Relaxed point defects in GdCrGe3 (P63/mmc)

Each is one defect in a periodic cell, named by the atoms that it adds and removes. Nearby atoms may have rearranged, and its site needn't be the most stable one. Unless it was free, the lattice is the bulk crystal's, which may come from another functional.

One interstitial H atom (Cr4Gd4Ge12H, net moment 0.5 μB), relaxed in r2SCAN with the lattice free:
21
Lattice="3.0278 5.2867 -0.007 -6.0825 0.0154 0.0003 -0.0006 -0.0153 11.701" pbc="T T T"
Gd -3.117 1.72 1.431
Ge -0.065 2.004 1.479
Ge -1.323 4.204 1.473
Ge 1.202 4.203 1.467
Cr 2.995 5.228 2.925
Ge -1.835 1.017 4.297
Gd -0.034 3.452 4.348
Ge -4.353 0.958 4.434
Ge -3.091 3.159 4.369
H 1.232 4.778 5.785
Cr 2.863 5.179 5.855
Gd -3.149 1.686 7.334
Ge -0.107 1.975 7.303
Ge -1.351 4.173 7.288
Ge 1.174 4.141 7.567
Cr -3.075 5.246 8.78
Ge -4.332 0.98 10.244
Ge -1.828 0.976 10.245
Ge -3.088 3.162 10.236
Gd -0.066 3.45 10.345
Cr 2.984 5.218 11.687
